Relaxed structures from a DFT study of the etch step (*C)3SiH + OH(g) → (*C)3Si• + H2O(g) (OH• taking H) on 4H-SiC(0001), with one H on each top Si atom

They can include metastable forms, forms that only their symmetry keeps from distorting, and reference structures, such as a clean host or a free molecule. Many lattices were held, and may come from another functional. Learned potentials proposed many of the starting structures, and made any amorphous part.

A slab (48 C, 25 H, 1 O and 48 Si atoms, net moment 1 μB), relaxed in r2SCAN+rVV10 with the first 36 atoms held:
122
Lattice="10.6518 0 0 -5.3259 9.2248 0 0 0 27.5" pbc="T T F"
H 0 0 6
H 5.326 0 6
H 2.663 1.537 6
H 7.989 1.537 6
H 0 3.075 6
H 5.326 3.075 6
H -2.663 4.612 6
H 2.663 4.612 6
H 0 6.15 6
H 5.326 6.15 6
H -2.663 7.687 6
H 2.663 7.687 6
C 0 0 7.098
C 5.326 0 7.098
C 2.663 1.537 7.098
C 7.989 1.537 7.098
C 0 3.075 7.098
C 5.326 3.075 7.098
C -2.663 4.612 7.098
C 2.663 4.612 7.098
C 0 6.15 7.098
C 5.326 6.15 7.098
C -2.663 7.687 7.098
C 2.663 7.687 7.098
Si 3.551 0 7.729
Si 8.877 0 7.729
Si 0.888 1.537 7.729
Si 6.214 1.537 7.729
Si -1.775 3.075 7.729
Si 3.551 3.075 7.729
Si 0.888 4.612 7.729
Si 6.213 4.612 7.729
Si -1.775 6.15 7.729
Si 3.551 6.15 7.729
Si -4.438 7.687 7.729
Si 0.888 7.687 7.729
C 3.551 0 9.615
C 8.877 0 9.615
C 0.888 1.537 9.615
C 6.214 1.538 9.615
C -1.775 3.075 9.615
C 3.55 3.075 9.615
C 0.888 4.612 9.615
C 6.213 4.612 9.615
C -1.775 6.15 9.615
C 3.55 6.15 9.615
C -4.438 7.687 9.615
C 0.888 7.688 9.615
Si 0 0 10.244
Si 5.326 0 10.245
Si 2.663 1.537 10.244
Si 7.989 1.537 10.243
Si 0 3.074 10.243
Si 5.325 3.075 10.243
Si -2.663 4.612 10.242
Si 2.663 4.612 10.244
Si 5.326 6.15 10.243
Si 0 6.15 10.243
Si -2.662 7.688 10.243
Si 2.663 7.687 10.244
C 0 -0.001 12.127
C 5.326 0 12.127
C 2.663 1.537 12.126
C 7.99 1.537 12.125
C 0 3.074 12.126
C 5.324 3.075 12.125
C -2.663 4.612 12.126
C 2.662 4.612 12.127
C 5.325 6.149 12.125
C 0 6.151 12.125
C -2.662 7.688 12.125
C 2.663 7.687 12.126
Si 1.776 0 12.762
Si 7.101 0 12.761
Si -0.887 1.537 12.761
Si 4.438 1.537 12.761
Si 1.775 3.075 12.761
Si 7.1 3.073 12.754
Si -0.886 4.613 12.756
Si 4.438 4.613 12.761
Si -3.551 6.152 12.756
Si 1.775 6.15 12.761
Si -0.888 7.688 12.763
Si 4.438 7.687 12.762
C 7.096 3.067 14.65
C 1.775 0.001 14.651
C 7.101 -0.001 14.653
C -0.888 1.538 14.653
C 4.437 1.537 14.652
C 1.775 3.075 14.652
C -0.88 4.613 14.653
C 4.438 4.612 14.653
C 1.776 6.15 14.651
C -3.554 6.157 14.652
C -0.888 7.687 14.653
C 4.438 7.687 14.653
Si 7.987 4.611 15.231
Si 5.326 0 15.272
Si 2.662 1.537 15.269
Si 7.99 1.534 15.271
Si 0.002 3.072 15.271
Si 5.322 3.074 15.272
Si 2.663 4.613 15.27
Si 5.323 6.15 15.275
Si 0.003 6.154 15.277
Si -2.662 7.692 15.28
Si 2.663 7.687 15.27
Si -5.325 9.224 15.272
H 0.001 0.001 16.761
H 5.326 0 16.761
H 2.662 1.538 16.759
H 7.988 1.538 16.761
H 0 3.075 16.762
H 5.327 3.074 16.762
H 2.663 4.613 16.759
H 5.327 6.149 16.764
H 0.007 6.15 16.764
H -2.666 7.694 16.766
H 2.662 7.686 16.76
H -2.626 5.025 17.862
O -2.414 5.537 18.658
H -1.854 4.947 19.173

A slab (48 C, 25 H, 1 O and 48 Si atoms, net moment 1 μB), relaxed in r2SCAN+rVV10 with the first 36 atoms held:
122
Lattice="10.6518 0 0 -5.3259 9.2248 0 0 0 27.5" pbc="T T F"
H 0 0 6
H 5.326 0 6
H 2.663 1.537 6
H 7.989 1.537 6
H 0 3.075 6
H 5.326 3.075 6
H -2.663 4.612 6
H 2.663 4.612 6
H 0 6.15 6
H 5.326 6.15 6
H -2.663 7.687 6
H 2.663 7.687 6
C 0 0 7.098
C 5.326 0 7.098
C 2.663 1.537 7.098
C 7.989 1.537 7.098
C 0 3.075 7.098
C 5.326 3.075 7.098
C -2.663 4.612 7.098
C 2.663 4.612 7.098
C 0 6.15 7.098
C 5.326 6.15 7.098
C -2.663 7.687 7.098
C 2.663 7.687 7.098
Si 3.551 0 7.729
Si 8.877 0 7.729
Si 0.888 1.537 7.729
Si 6.214 1.537 7.729
Si -1.775 3.075 7.729
Si 3.551 3.075 7.729
Si 0.888 4.612 7.729
Si 6.213 4.612 7.729
Si -1.775 6.15 7.729
Si 3.551 6.15 7.729
Si -4.438 7.687 7.729
Si 0.888 7.687 7.729
C 3.552 0 9.612
C 8.876 0.001 9.615
C 0.887 1.538 9.615
C 6.216 1.538 9.616
C -1.775 3.075 9.615
C 3.553 3.075 9.616
C 0.886 4.611 9.616
C 6.216 4.612 9.617
C -1.776 6.148 9.617
C 3.55 6.149 9.612
C -4.438 7.687 9.612
C 0.886 7.685 9.616
Si 0 0 10.242
Si 5.328 0.001 10.244
Si 2.664 1.537 10.241
Si 7.991 1.54 10.25
Si -0.003 3.074 10.249
Si 5.33 3.074 10.248
Si 2.661 4.611 10.244
Si -0.001 6.146 10.248
Si 5.325 6.149 10.238
Si -2.661 7.688 10.239
Si 2.663 7.687 10.242
Si -2.661 4.61 10.253
C 0 -0.001 12.119
C 5.328 0.005 12.124
C 2.664 1.538 12.119
C 7.993 1.544 12.133
C -0.007 3.075 12.133
C 5.331 3.076 12.133
C -2.662 4.61 12.14
C 2.658 4.614 12.124
C -0.003 6.146 12.133
C 5.322 6.15 12.117
C -2.661 7.691 12.117
C 2.662 7.687 12.119
Si -3.553 6.155 12.748
Si 1.777 0.001 12.752
Si 7.112 0.006 12.768
Si -0.884 1.532 12.78
Si 4.438 1.54 12.763
Si 1.766 3.068 12.768
Si 7.105 3.071 12.794
Si -0.886 4.607 12.794
Si 4.434 4.611 12.756
Si 1.773 6.152 12.763
Si -0.884 7.691 12.756
Si 4.437 7.687 12.752
C 1.778 0.01 14.641
C 7.113 0.016 14.635
C 1.759 3.073 14.635
C 4.42 4.62 14.641
C -3.57 6.183 14.626
C -0.886 7.706 14.641
C 4.428 7.69 14.641
C -0.875 1.517 14.655
C 4.435 1.551 14.655
C 7.093 3.098 14.692
C -0.904 4.631 14.692
C 1.765 6.16 14.656
Si 5.337 0.026 15.271
Si 2.645 1.56 15.267
Si 5.31 3.095 15.28
Si 2.634 4.616 15.271
Si -2.696 4.668 15.275
Si -0.01 6.174 15.28
Si 5.307 6.165 15.26
Si -2.667 7.71 15.26
Si 2.652 7.714 15.266
Si -5.326 9.224 15.268
Si 8.009 1.646 15.499
Si -0.11 3.111 15.503
O -1.512 2.625 16.651
H 5.321 6.158 16.75
H -2.668 7.695 16.75
H 7.367 1.225 16.788
H 2.643 1.547 16.757
H 5.274 3.111 16.769
H 0.587 3.458 16.786
H 2.675 4.617 16.758
H -2.778 4.811 16.756
H -0.006 6.212 16.769
H 2.664 7.709 16.757
H -5.307 9.191 16.758
H -0.01 9.216 16.758
H -1.77 3.076 17.465

A slab (48 C, 25 H, 1 O and 48 Si atoms, net moment 1 μB), relaxed in r2SCAN+rVV10 with the first 36 atoms held:
122
Lattice="10.6518 0 0 -5.3259 9.2248 0 0 0 27.5" pbc="T T F"
H 0 0 6
H 5.326 0 6
H 2.663 1.537 6
H 7.989 1.537 6
H 0 3.075 6
H 5.326 3.075 6
H -2.663 4.612 6
H 2.663 4.612 6
H 0 6.15 6
H 5.326 6.15 6
H -2.663 7.687 6
H 2.663 7.687 6
C 0 0 7.098
C 5.326 0 7.098
C 2.663 1.537 7.098
C 7.989 1.537 7.098
C 0 3.075 7.098
C 5.326 3.075 7.098
C -2.663 4.612 7.098
C 2.663 4.612 7.098
C 0 6.15 7.098
C 5.326 6.15 7.098
C -2.663 7.687 7.098
C 2.663 7.687 7.098
Si 3.551 0 7.729
Si 8.877 0 7.729
Si 0.888 1.537 7.729
Si 6.214 1.537 7.729
Si -1.775 3.075 7.729
Si 3.551 3.075 7.729
Si 0.888 4.612 7.729
Si 6.213 4.612 7.729
Si -1.775 6.15 7.729
Si 3.551 6.15 7.729
Si -4.438 7.687 7.729
Si 0.888 7.687 7.729
C 3.551 0 9.615
C 8.877 0 9.615
C 0.888 1.537 9.615
C 6.213 1.537 9.615
C -1.775 3.075 9.615
C 3.55 3.075 9.615
C 0.888 4.612 9.615
C 6.213 4.612 9.615
C -1.775 6.15 9.615
C 3.551 6.15 9.615
C -4.438 7.687 9.615
C 0.888 7.688 9.615
Si 0.001 0 10.243
Si 5.326 0 10.244
Si 2.663 1.537 10.243
Si 7.988 1.538 10.243
Si 0 3.075 10.241
Si 5.326 3.075 10.244
Si -2.664 4.612 10.243
Si 2.663 4.613 10.243
Si 5.326 6.15 10.244
Si 0.001 6.15 10.243
Si -2.663 7.687 10.244
Si 2.663 7.687 10.244
C 0.001 -0.001 12.125
C 5.326 0 12.126
C 2.663 1.536 12.125
C 7.988 1.538 12.125
C 0 3.075 12.125
C 5.325 3.075 12.127
C 2.663 4.614 12.125
C 7.987 4.612 12.125
C 5.326 6.15 12.126
C 0.001 6.151 12.125
C -2.663 7.687 12.127
C 2.664 7.688 12.127
Si 1.776 -0.001 12.762
Si 7.101 0 12.762
Si 4.438 1.537 12.762
Si 9.763 1.535 12.755
Si 1.778 3.075 12.754
Si 7.1 3.075 12.761
Si -0.889 4.614 12.753
Si 4.438 4.613 12.762
Si -3.551 6.15 12.761
Si 1.776 6.151 12.761
Si -0.887 7.688 12.761
Si 4.439 7.687 12.762
C -0.892 4.62 14.65
C 1.775 0 14.653
C 7.101 0 14.652
C 4.439 1.537 14.653
C 9.76 1.53 14.65
C 1.784 3.075 14.65
C 7.102 3.075 14.653
C 4.439 4.613 14.652
C -3.551 6.15 14.653
C 1.775 6.15 14.653
C -0.887 7.688 14.653
C 4.439 7.687 14.653
Si 0.001 3.075 15.228
Si 5.326 0 15.272
Si 2.665 1.535 15.275
Si 7.986 1.537 15.276
Si 5.325 3.075 15.271
Si 2.665 4.615 15.275
Si 7.985 4.613 15.271
Si 5.326 6.15 15.271
Si 0.002 6.153 15.271
Si -2.663 7.687 15.271
Si 2.664 7.688 15.272
Si -5.324 9.221 15.276
H 0 0.003 16.765
H 5.326 -0.001 16.761
H 2.662 1.539 16.764
H 7.991 1.538 16.764
H 5.327 3.076 16.761
H -2.659 4.613 16.762
H 2.662 4.611 16.763
H -0.002 6.146 16.761
H 5.327 6.149 16.761
H -2.662 7.687 16.76
H 2.662 7.687 16.761
H -0.123 3.039 17.836
O -0.242 2.978 18.797
H -0.768 3.753 19.017
